Relaxed structures: Mg3Au on amorphous Al2O3

The learned potential PET-MAD made the oxide and the electrode by melting and quenching. DFT then relaxed the atoms toward forces of 0.1 eV/Å.

A periodic stack of oxide and electrode (Al58Au14Mg42O87), relaxed in r2SCAN:
201
Lattice="10.5 0 0 0 10.5 0 0 0 27.9106" pbc="T T T"
O 8.365 2.303 0.207
O 0.248 6.638 0.313
O 5.85 6.629 0.418
O 8.236 8.235 0.381
O 3.882 10.143 0.381
Al 1.028 2.928 0.494
O 8.497 5.716 0.522
Al 7.881 10.051 0.562
O 2.822 2.464 0.714
Al 4.162 1.258 0.816
O 10.133 3.9 1.132
Al 4.571 5.667 1.147
O 1.328 9.37 1.105
Al 6.871 7.684 1.345
O 0.423 1.396 1.463
O 2.964 6.291 1.464
O 6.419 9.315 1.616
Al 9.93 5.579 1.707
Al 8.675 2.242 1.975
O 8.056 0.548 2.064
O 5.301 1.342 2.167
O 7.328 3.378 2.515
O 5.281 4.934 2.537
Al 1.533 9.422 2.838
Al 6.433 0.018 2.904
O 0.633 6.193 2.902
O 6.884 6.929 2.921
Al 7.194 5.096 3.121
Al 2.322 6.463 3.082
Al 0.5 1.212 3.256
Al 5.94 2.555 3.294
O 8.932 5.454 3.302
O 2.223 0.456 3.424
O 9.707 2.424 3.43
O 10.44 9.955 3.541
O 2.322 8.106 3.757
O 2.883 5.157 4.094
Al 4.706 4.932 4.23
O 5.73 9.379 4.243
O 6.732 1.272 4.259
O 4.632 3.132 4.322
Al 10.142 6.13 4.411
Al 6.274 7.67 4.407
O 6.572 4.707 4.761
O 4.856 6.64 4.844
O 0.947 1.911 5.047
Al 10.083 3.042 5.053
Al 2.204 0.705 5.21
O 0.066 7.65 5.236
Al 10.121 9.4 5.207
O 0.338 4.691 5.311
Al 2.016 8.164 5.624
Al 2.118 4.887 5.715
O 7.413 7.508 5.663
O 3.858 0.933 5.8
Al 7.589 1.185 5.808
O 8.502 2.802 5.814
Al 5.008 10.014 5.805
O 1.315 9.79 5.859
O 8.789 10.267 5.935
Al 4.391 2.648 6.012
O 3.819 8.725 6.2
Al 7.223 4.003 6.256
O 2.474 6.558 6.313
O 3.176 3.782 6.481
Al 4.223 7.019 6.474
O 6.012 2.767 6.738
O 6.425 0.061 6.755
Al 7.163 6.883 7.258
O 7.836 5.217 7.362
O 5.411 6.526 7.621
Al 8.006 9.889 7.662
O 7.559 8.283 8.278
Mg 6.278 1.742 8.583
Mg 0.581 10.261 8.801
Au 8.936 1.384 8.98
Mg 8.584 4.309 9.055
Mg 5.131 5.681 9.432
Mg 0.647 2.913 9.737
Mg 10.479 7.442 9.876
Mg 3.138 8.561 9.884
Au 4.608 0.241 10.137
Mg 6.749 8.692 10.107
Mg 3.797 2.919 10.248
Au 6.43 3.598 10.609
Au 10.339 5.078 11.18
Mg 2.465 5.894 11.165
Mg 2.103 0.801 11.348
Mg 9.292 10.453 11.349
Mg 7.681 5.925 11.625
Au 4.97 7.231 11.635
Mg 8.799 2.88 11.808
Au 9.23 8.005 12.236
Mg 5.686 1.571 12.308
Mg 1.279 8.7 12.438
Mg 5.086 4.763 12.572
Mg 1.717 3.526 12.71
Mg 4.084 9.561 12.672
Mg 6.846 8.659 13.181
Au 7.965 0.813 13.708
Mg 0.217 6.2 13.662
Au 2.94 1.224 13.938
Mg 3.515 6.787 13.946
Mg 0.21 1.084 14.126
Mg 7.274 3.365 14.448
Mg 4.232 3.287 14.941
Mg 9.5 8.831 14.853
Mg 5.291 0.511 15.267
Au 5.591 5.6 15.296
Mg 2.307 9.322 15.305
Mg 1.937 4.801 15.827
Mg 8.332 6.064 15.87
Mg 6.062 8.27 16.105
Mg 8.089 0.756 16.468
Au 0.498 6.999 16.514
Au 0.131 0.098 16.596
Mg 2.586 1.446 16.72
Au 6.284 2.672 16.843
Mg 3.578 7.076 17.143
Au 4.187 9.736 17.578
Mg 4.436 4.387 17.684
Au 6.478 6.314 17.952
Mg 1.611 9.143 18.214
Mg 10.306 2.172 18.262
Mg 8.994 7.376 18.461
Mg 1.075 5.28 18.607
Mg 7.831 4.029 18.779
Mg 5.179 1.412 18.927
Mg 5.999 8.637 19.216
Al 5.869 5.558 20.21
O 1.373 5.765 20.532
O 9.134 7.315 20.537
O 7.237 4.486 20.773
O 5.616 1.781 20.908
O 7.108 9.446 20.899
O 4.404 4.538 20.975
O 6.078 7.143 21.15
Al 2.842 5.289 21.41
Al 10.489 6.536 21.353
Al 7.785 7.925 21.514
Al 6.228 0.262 21.657
Al 5.191 3.2 21.953
O 3.388 6.875 22.187
Al 4.846 7.954 22.214
Al 8.057 4.406 22.309
O 4.673 9.766 22.272
O 9.733 5.205 22.389
O 0.689 7.569 22.619
O 2.156 4.332 22.801
O 6.845 0.78 23.147
O 4.118 2.228 23.126
O 5.992 4.443 23.101
O 8.382 7.589 23.215
O 8.515 3.111 23.263
Al 3.975 0.405 23.442
Al 0.475 4.622 23.592
Al 2.19 6.975 23.589
O 5.759 7.495 23.65
O 2.265 0.725 23.905
Al 2.461 2.724 23.894
Al 7.726 1.87 24.107
Al 5.352 5.783 24.08
Al 10.036 7.514 24.123
O 0.752 3.046 24.339
O 0.806 6.133 24.513
O 2.643 8.502 24.477
O 3.697 6.142 24.693
Al 7.317 7.583 24.727
O 10.382 9.257 24.681
Al 1.551 9.88 24.857
O 4.739 0.347 25.062
O 9.082 1.227 25.102
O 7.445 9.306 25.273
O 6.574 2.346 25.388
O 6.505 6.037 25.441
Al 4.855 2.059 25.452
O 3.371 3.021 25.457
Al 10.162 2.572 25.65
Al 9.045 10.037 25.625
O 8.977 7.231 25.674
Al 3.724 7.627 25.653
Al 5.916 9.874 26.04
O 9.435 4.039 26.144
O 5.107 8.393 26.239
O 1.635 10.076 26.602
O 0.613 1.928 26.978
Al 6.076 5.445 27.01
O 2.665 7.519 27.078
Al 6.801 2.214 27.214
Al 3.356 3.493 27.206
O 6.751 0.353 27.278
O 4.906 2.189 27.304
O 6.897 4.014 27.396
Al 9.211 7.047 27.416
O 9.414 10.192 27.368
O 1.831 4.424 27.525
O 4.401 4.9 27.462
Al 8.686 4.047 27.69
Al 2.593 9.176 27.791
Al 0.492 0.312 27.885
Al 1.879 6.141 27.868

A periodic stack of oxide and electrode (Al58Au14Mg42O87), relaxed in r2SCAN:
201
Lattice="10.5 0 0 0 10.5 0 0 0 27.5201" pbc="T T T"
O 10.095 0.863 0.057
O 7.396 2.563 0.229
O 2.483 1.611 0.325
O 7.004 7.576 0.483
Al 8.432 1.227 0.802
O 2.361 9.655 0.828
Al 2.304 7.81 0.924
Al 0.496 9.846 0.952
O 5.306 3.545 1.092
Al 7.076 4.267 1.069
O 4.22 7.849 1.149
O 0.39 3.08 1.213
Al 1.554 4.588 1.336
O 0.586 8.193 1.707
Al 2.557 0.677 1.795
O 2.3 6.27 1.839
O 0.001 5.283 2.067
O 6.578 5.626 2.244
Al 7.332 7.209 2.237
O 8.697 0.859 2.446
Al 9.793 3.723 2.393
O 0.932 0.415 2.497
Al 4.277 3.2 2.479
O 8.06 3.798 2.498
O 2.752 4.015 2.555
Al 0.155 6.873 2.768
O 3.819 1.444 2.896
Al 4.534 7.997 2.875
O 8.889 7.218 3.148
O 6.27 8.361 3.133
Al 10.068 1.046 3.463
Al 2.699 5.544 3.55
Al 6.906 4.531 3.767
O 3.795 9.333 3.846
O 10.152 2.808 3.86
O 5.185 3.844 3.9
O 4.186 6.558 3.891
O 1.301 6.498 4.137
Al 4.307 0.53 4.356
O 6.094 0.404 4.701
Al 6.521 9.167 4.736
O 6.956 6.06 4.822
O 7.542 3.251 5.029
Al 8.655 6.856 4.967
O 9.834 0.353 5.086
O 2.615 4.237 5.078
O 9.453 5.292 5.092
Al 9.289 3.614 5.216
Al 5.335 6.531 5.322
O 8.006 8.616 5.4
Al 4.298 3.874 5.521
Al 6.686 1.85 5.719
O 5.294 8.27 5.727
Al 3.599 8.903 5.692
O 10.189 7.708 5.763
Al 1.151 6.765 5.877
O 3.551 0.168 5.97
Al 9.547 9.299 5.97
O 4.979 2.334 6.084
O 2.632 7.637 6.33
Al 1.503 3.757 6.447
O 4.684 5.343 6.4
O 10.35 2.865 6.477
Al 9.632 1.22 6.736
O 7.853 1.356 6.939
O 1.267 5.425 7.071
O 2.569 2.678 7.313
Al 3.897 1.408 7.363
O 9.962 10.148 7.453
Mg 3.42 6.18 7.744
Mg 7.082 0.741 8.763
Mg 0.315 5.927 8.948
Mg 2.153 2.616 9.336
Mg 10.283 9.37 9.26
Mg 7.809 7.505 9.527
Au 4.63 1.253 9.76
Au 5.347 6.429 9.917
Mg 2.849 7.404 10.285
Mg 2.477 10.333 10.505
Mg 4.609 3.821 10.722
Au 1.883 4.887 10.867
Mg 5.46 9.117 10.9
Au 8.167 9.991 10.89
Mg 10.12 1.271 11.229
Mg 6.74 1.648 11.79
Mg 10.048 4.22 12.109
Mg 6.836 5.347 12.213
Mg 0.793 7.058 12.323
Mg 2.179 2.701 12.353
Mg 8.148 8.03 12.633
Au 3.246 8.553 12.621
Mg 4.17 0.652 12.814
Mg 3.641 5.844 12.915
Mg 1.204 10.201 13.2
Mg 8.661 0.236 13.789
Mg 5.168 3.417 13.782
Au 8.954 5.865 13.912
Au 0.197 2.151 14.145
Mg 5.532 8.777 14.206
Au 6.203 1.083 14.703
Mg 8.253 3.276 14.731
Mg 1.058 4.828 14.684
Mg 10.137 8.071 14.811
Mg 2.772 2.395 15.186
Mg 2.739 7.757 15.298
Mg 6.429 5.781 15.629
Au 3.787 5.004 15.674
Mg 0.578 0.034 16.152
Mg 7.654 8.4 16.492
Mg 9.395 5.715 16.653
Mg 7.995 0.997 16.8
Mg 5.523 2.917 16.76
Mg 4.881 10.328 16.754
Mg 0.175 2.877 17
Au 4.824 7.713 17.198
Au 0.448 8.05 17.3
Au 2.662 1.158 17.484
Mg 2.073 5.881 17.625
Au 8.126 3.244 18.203
Au 7.477 6.205 18.474
Mg 2.609 8.984 18.637
Mg 5.055 5.221 18.875
Mg 6.212 8.539 19.439
Mg 9.561 4.898 19.642
Mg 9.83 7.807 19.651
Al 3.108 1.044 19.859
O 8.035 8.593 20.421
O 2.37 10.026 20.438
O 7.597 0.926 20.595
O 4.617 1.736 20.576
Al 8.921 2.266 20.746
O 4.83 4.501 20.796
O 10.058 0.791 20.85
O 2.252 2.28 20.879
O 10.117 3.665 21.046
O 5.403 9.661 20.951
Al 8.674 10.1 21.085
Al 5.955 0.825 21.201
Al 7.809 6.85 21.263
Al 0.928 10.295 21.341
Al 3.822 3.141 21.372
O 10.425 8.812 21.471
O 5.876 7.105 21.601
Al 1.164 3.351 21.74
Al 5.713 5.381 21.997
O 2.484 4.487 22.072
O 7.445 5.105 22.05
Al 5.018 8.542 22.208
O 8.559 2.443 22.707
O 6.24 1.276 22.865
O 8.546 9.999 22.881
O 8.344 7.417 22.978
O 1.228 0.005 23.135
Al 9.68 8.558 23.068
O 4.173 2.919 23.166
Al 8.44 4.158 23.163
O 3.498 8.643 23.202
O 0.894 2.769 23.426
Al 3.435 4.484 23.536
Al 7.924 1.026 23.7
O 4.979 5.367 23.652
O 5.871 8.908 23.723
O 9.825 4.898 24.014
Al 1.977 9.122 23.96
Al 0.573 1.247 24.25
Al 5.298 1.936 24.239
Al 7.256 8.002 24.254
O 0.507 8.146 24.26
Al 0.728 4.073 24.612
O 7.54 4.247 24.728
Al 4.406 9.376 24.72
O 4.212 0.67 24.824
O 9.483 0.745 24.849
O 2.3 4.948 24.795
O 6.8 1.041 25.176
Al 5.94 5.05 25.215
O 6.78 6.686 25.344
O 8.306 8.662 25.519
O 2.723 9.457 25.521
O 5.271 3.333 25.628
O 1.582 1.5 25.655
Al 8.967 4.674 25.805
Al 0.403 7.607 26.009
O 10.349 3.508 26.067
O 9.639 6.402 26.226
O 5.337 8.96 26.245
Al 9.187 10.14 26.246
Al 3.082 0.677 26.32
Al 2.872 5.554 26.411
O 4.609 6.004 26.462
Al 6.256 10.481 26.5
Al 8.003 6.997 26.632
O 1.937 7.063 26.776
O 10.475 9.067 26.878
Al 0.886 2.358 27.176
Al 5.662 2.543 27.181
O 7.783 5.133 27.193
O 4.955 0.941 27.254
O 2.173 4.259 27.283
Al 5.294 7.498 27.274
O 7.77 10.38 27.382

A periodic stack of oxide and electrode (Al58Au14Mg42O87), relaxed in r2SCAN:
201
Lattice="10.5 0 0 0 10.5 0 0 0 28.1795" pbc="T T T"
O 8.796 8.268 0.048
O 6.732 0.061 0.232
O 1.213 1.056 0.399
O 6.186 7.409 0.539
O 8.842 2.13 0.552
Al 6.996 5.864 0.636
Al 7.165 8.851 0.68
Al 9.922 7.086 0.773
Al 2.879 1.205 1.11
Al 10.397 1.825 1.34
O 5.493 4.971 1.323
Al 4.025 6.131 1.27
Al 2.403 8.698 1.459
Al 7.684 0.96 1.595
O 8.496 6.272 1.69
O 0.936 7.644 1.697
O 3.553 2.623 1.902
O 6.491 2.152 2.086
Al 5.248 3.321 2.218
O 2.732 5.254 2.257
O 3.688 7.695 2.273
O 7.476 9.528 2.307
O 2.605 10.316 2.273
O 9.429 0.764 2.42
O 0.757 2.96 2.394
Al 1.556 6.396 2.955
Al 2.702 3.532 3.191
O 0.048 5.583 3.197
Al 8.86 5.981 3.379
O 4.535 3.957 3.739
Al 10.477 3.779 3.808
Al 7.429 8.941 3.941
Al 2.418 0.143 4.023
Al 9.716 0.631 4.115
Al 3.99 7.868 4.086
O 8.661 4.384 4.157
O 5.884 8.177 4.349
O 2.934 1.759 4.419
O 2.062 7.332 4.37
O 8.468 7.423 4.364
O 1.638 4.15 4.523
O 0.734 10.265 4.64
O 3.57 9.509 4.75
O 10.155 2.217 4.755
O 8.152 10.474 4.788
O 4.316 6.487 5.25
Al 4.806 4.774 5.253
O 5.81 1.882 5.431
Al 4.122 1.991 5.741
Al 7.976 4.344 5.83
O 6.435 5.264 5.766
Al 5.865 7.226 5.926
Al 7.238 1.133 5.989
Al 1.523 7.337 6.075
Al 1.988 4.24 6.243
Al 8.828 7.19 6.165
O 3.719 3.728 6.27
O 10.338 8.067 6.296
O 8.262 2.641 6.444
Al 0.503 9.725 6.373
Al 10.047 2.223 6.541
O 9.086 5.508 6.608
Al 3.689 9.593 6.559
O 7.34 7.802 6.843
O 2.059 8.93 6.817
O 1.587 5.825 6.888
O 5.008 8.524 6.946
O 3.824 0.774 7.021
O 10.13 0.541 7.109
O 0.714 3.369 7.087
O 7.183 0.096 7.412
Al 6.442 9.045 7.97
Mg 10.49 5.012 8.051
Mg 8.699 0.586 8.681
Mg 4.677 1.099 8.87
Mg 7.083 3.778 9.517
Mg 4.111 4.24 9.512
Mg 5.949 6.643 10.18
Au 9.268 2.547 10.401
Au 5.658 9.305 10.363
Mg 1.411 2.839 10.765
Mg 3.019 10.061 10.872
Mg 9.414 5.328 10.955
Mg 1.538 7.042 11.14
Mg 7.03 1.111 11.169
Au 4.104 2.123 11.286
Mg 10.039 10.341 12.01
Mg 3.447 4.583 12.337
Mg 7.269 8.57 12.421
Au 9.689 7.495 12.621
Mg 4.175 7.714 12.626
Mg 5.009 0.035 13.026
Au 1.817 9.167 13.045
Mg 9.695 2.931 13.103
Mg 2.136 1.392 13.322
Mg 5.79 2.918 13.602
Mg 7.649 5.723 13.661
Mg 1.246 6.659 14.118
Au 1.648 3.971 14.191
Mg 7.982 0.584 14.321
Au 5.858 7.897 14.869
Mg 4.308 5.582 14.968
Mg 3.396 9.585 15.246
Au 7.986 3.289 15.261
Mg 8.848 7.957 15.258
Mg 0.309 10.132 15.319
Au 5.607 0.831 15.61
Mg 3.468 2.677 15.757
Au 9.725 5.436 15.767
Mg 0.151 2.639 15.949
Mg 6.977 5.908 16.584
Mg 1.754 5.128 16.73
Mg 6.842 9.222 16.984
Au 1.96 0.919 17.068
Mg 5.968 3.058 17.117
Mg 8.18 1.197 17.178
Mg 4.397 7.596 17.349
Au 4.322 4.994 17.595
Au 9.356 9.412 17.841
Mg 4.318 0.174 17.856
Mg 1.612 8.99 18.044
Mg 8.804 3.924 18.051
Mg 10.016 6.812 18.082
Mg 2.856 3.025 18.696
Mg 0.175 1.585 18.916
Au 0.646 4.437 19.162
Mg 2.548 6.324 19.375
Mg 5.707 5.171 19.94
Al 9.036 9.775 20.425
O 10.107 0.815 20.764
Al 8.674 2.095 20.945
O 7.714 0.478 21.139
O 0.146 8.94 21.078
O 3.424 6.686 21.164
O 7.286 3.288 21.287
O 4.489 4.08 21.289
O 6.963 5.932 21.309
O 5.059 1.266 21.415
O 2.865 9.838 21.359
O 5.546 8.768 21.483
O 1.842 1.682 21.631
Al 1.022 10.401 21.614
Al 3.773 8.337 21.728
O 8.324 8.423 21.738
Al 5.673 2.921 21.836
Al 3.403 0.935 21.93
Al 6.223 10.426 21.881
O 9.625 3.255 22.008
Al 6.812 7.538 21.969
Al 8.233 4.719 22.138
Al 3.365 5.175 22.117
Al 9.929 7.697 22.064
O 9.636 5.947 22.233
Al 0.855 3.017 22.334
O 1.677 4.651 22.561
Al 0.473 5.708 23.415
O 0.66 7.475 23.403
O 1.145 10.105 23.403
O 3.485 8.071 23.465
O 5.984 0.001 23.625
O 5.719 2.879 23.59
O 3.469 1.113 23.689
O 4.131 5.396 23.7
O 6.367 7.458 23.73
O 7.744 4.898 23.826
O 0.935 2.442 24.043
Al 1.867 8.516 24.237
Al 1.87 0.852 24.449
Al 5.036 1.459 24.479
Al 4.682 6.983 24.451
Al 5.173 4.238 24.653
Al 7.289 6.258 24.773
O 0.289 5.078 25.041
Al 6.027 9.49 25.149
O 4.298 2.951 25.523
O 5.752 5.695 25.496
O 2.372 9.721 25.547
Al 0.673 3.338 25.575
O 8.712 6.83 25.724
O 2.218 7.171 25.673
O 4.789 8.266 25.748
O 7.543 9.233 25.844
O 5.299 0.437 25.911
O 1.719 1.57 26.145
Al 9.489 5.352 26.436
Al 8.982 8.581 26.441
O 9.643 3.484 26.471
O 10.419 9.546 26.527
Al 3.24 8.324 26.613
Al 3.102 2.623 26.712
O 2.042 4.078 26.695
Al 1.877 5.893 26.904
Al 1.341 10.393 27.022
O 6.659 2.569 27.058
Al 5.742 1.175 27.424
Al 8.193 3.168 27.465
O 8.007 4.974 27.628
O 0.182 6.118 27.618
O 3.94 1.518 27.874
O 3.199 6.6 27.93
O 2.554 9.28 27.988

A periodic stack of oxide and electrode (Al58Au14Mg42O87), relaxed in r2SCAN:
201
Lattice="10.5 0 0 0 10.5 0 0 0 27.4489" pbc="T T T"
O 7.702 3.141 0.017
O 8.033 0.453 0.397
Al 4.616 5.171 0.415
Al 7.396 6.994 0.411
O 5.051 3.392 0.623
O 5.646 6.545 0.556
O 2.897 5.299 0.874
O 4.322 0.729 1.015
O 3.476 8.518 0.987
Al 1.812 7.573 1.197
O 0.352 6.295 1.32
O 6.798 8.682 1.262
Al 2.632 10.153 1.314
Al 0.54 2.085 1.41
Al 6.668 3.234 1.458
Al 5.08 8.089 1.75
O 1.318 3.514 1.929
O 1.928 1.129 2.035
O 1.194 9.111 2.01
Al 8.319 0.767 2.057
O 8.11 6.768 2.135
O 6.755 1.625 2.366
O 9.664 1.832 2.527
Al 1.896 5.127 2.458
Al 5.158 0.834 2.577
O 6.634 4.505 2.571
O 8.972 9.784 2.658
Al 9.75 6.253 2.75
O 2.424 6.849 2.774
Al 7.886 8.434 2.763
O 5.069 9.629 2.937
Al 2.539 2.506 3.121
O 5.221 7.083 3.222
O 3.142 4.188 3.414
Al 0.168 9.147 3.549
O 4.141 1.754 3.675
O 0.375 5.277 3.747
Al 6.347 5.802 3.667
O 9.546 7.695 3.812
Al 10.203 1.655 4.226
O 1.357 2.204 4.429
Al 2.879 7.465 4.375
O 7.151 8.509 4.438
Al 5.494 9.193 4.608
O 10.348 10.476 4.737
O 1.335 8.276 4.753
O 7.76 5.895 4.93
Al 3.818 4.593 4.993
O 5.485 5.058 5.098
O 8.912 2.289 5.247
O 5.914 0.341 5.253
O 2.706 5.924 5.315
Al 8.416 7.549 5.277
O 3.934 8.643 5.304
Al 1.002 5.283 5.403
Al 4.628 1.751 5.475
Al 7.387 1.323 5.808
O 6.248 2.688 5.849
O 3.504 3.166 5.945
Al 6.972 4.382 5.878
Al 1.933 2.208 6.148
O 3.197 0.805 6.222
O 9.428 8.535 6.345
O 0.844 3.816 6.391
Al 0.61 7.981 6.359
Al 10.036 10.351 6.56
O 0.442 6.315 6.69
Al 3.193 9.617 6.812
Al 9.694 3.026 6.852
O 8.336 0.406 6.97
O 0.405 1.458 6.969
O 8.248 4.125 7.049
O 1.257 9.387 7.205
Mg 0.993 5.222 8.31
Mg 7.723 0.359 8.883
Mg 4.431 8.052 9.019
Mg 0.271 1.842 9.125
Mg 8.201 3.966 9.061
Mg 1.61 9.216 9.324
Mg 4.445 0.675 9.408
Mg 7.376 7.247 9.972
Mg 4.5 4.791 10.054
Au 2.367 6.653 10.235
Au 6.743 2.164 10.644
Mg 10.11 6.131 10.786
Au 2.036 1.048 10.875
Mg 1.664 3.845 11.366
Mg 9.37 2.682 11.837
Mg 6.547 9.835 11.799
Mg 10.21 10.216 11.755
Mg 4.348 2.273 11.894
Mg 3.158 9.395 12.043
Mg 5.005 7.121 12.103
Mg 6.887 4.557 12.178
Au 3.902 4.754 12.804
Mg 1.78 6.609 12.878
Au 9.842 4.975 13.131
Mg 8.355 7.369 13.229
Mg 7.108 1.721 13.307
Mg 2.136 1.215 13.581
Au 4.784 0.401 13.783
Au 8.586 10.041 13.939
Mg 1.626 4.211 14.578
Mg 0.583 9.162 14.562
Mg 6.271 8.815 14.682
Mg 9.894 1.647 14.984
Mg 4.606 2.909 14.976
Mg 4.645 6.126 15.058
Mg 7.988 4.057 15.273
Au 2.112 7.089 15.449
Mg 10.103 6.215 15.559
Mg 3.556 9.434 15.667
Au 7.234 6.523 15.931
Mg 6.867 0.975 16.093
Mg 8.615 8.908 16.536
Mg 2.221 1.875 16.671
Au 0.02 3.61 16.798
Mg 2.211 5.141 17.419
Au 5.928 9.275 17.442
Mg 1.254 8.607 17.531
Au 4.733 2.141 17.721
Mg 5.719 4.771 17.675
Au 3.97 7.158 17.676
Au 7.825 2.932 18.01
Mg 8.803 5.442 18.087
Mg 10.032 1.176 18.307
Mg 3.636 10.355 18.756
Mg 6.779 0.746 19.138
Mg 5.656 7.735 19.602
O 9.078 5.9 19.967
O 10.287 0.617 20.303
O 2.685 0.378 20.504
Al 9.957 7.198 20.814
O 0.97 8.248 20.849
Al 1.098 10.054 20.786
O 7.494 1.34 20.972
Al 8.73 4.583 21.088
Al 9.218 1.54 21.31
Al 3.32 1.78 21.345
O 9.933 3.241 21.331
O 4.766 2.856 21.377
O 5.867 7.704 21.538
O 8.818 8.27 21.534
O 0.631 5.931 21.649
O 2.399 3.294 21.664
Al 6.438 2.491 21.75
O 7.273 3.993 21.868
Al 0.891 4.127 21.917
Al 1.906 7.2 22.095
O 3.196 5.915 22.171
Al 3.941 4.272 22.271
O 3.31 8.35 22.333
Al 7.348 8.192 22.389
Al 4.606 7.037 22.644
O 1.241 10.312 22.631
O 8.915 5.486 22.663
O 5.409 5.327 22.844
O 3.711 0.939 22.96
O 9.146 0.902 23.047
Al 2.923 9.862 23.085
Al 7.215 5.311 23.256
O 6.316 1.786 23.427
O 0.724 4.403 23.648
O 6.849 9.438 23.595
Al 10.304 5.985 23.653
O 7.313 7.042 23.73
Al 0.175 0.5 23.846
Al 7.527 0.537 23.84
O 0.982 7.391 23.787
O 4.119 3.607 23.978
Al 4.661 1.943 24.092
O 4.877 7.059 24.511
O 0.893 1.902 24.738
Al 4.967 5.157 24.706
O 2.916 9.304 24.781
Al 6.385 8.058 24.921
O 6.75 4.75 24.992
Al 0.207 3.555 25.07
O 9.591 5.745 25.239
Al 1.318 8.454 25.238
O 0.392 10.002 25.287
O 9.061 3.089 25.439
O 7.836 0.528 25.548
O 4.485 1.244 25.713
Al 8.155 4.512 26.091
O 5.548 9.345 26.113
Al 3.937 10.004 26.059
O 4 4.928 26.188
Al 1.221 0.997 26.258
O 7.601 8.056 26.349
O 0.811 4.533 26.476
Al 8.589 1.758 26.66
O 1.119 7.49 26.742
O 2.505 2.543 26.931
Al 2.448 4.303 26.911
Al 10.35 6.078 26.896
Al 7.184 9.74 26.864
O 2.411 10.402 26.99
O 10.394 1.588 27.298
Al 4.147 2.039 27.295
O 8.554 5.702 27.371
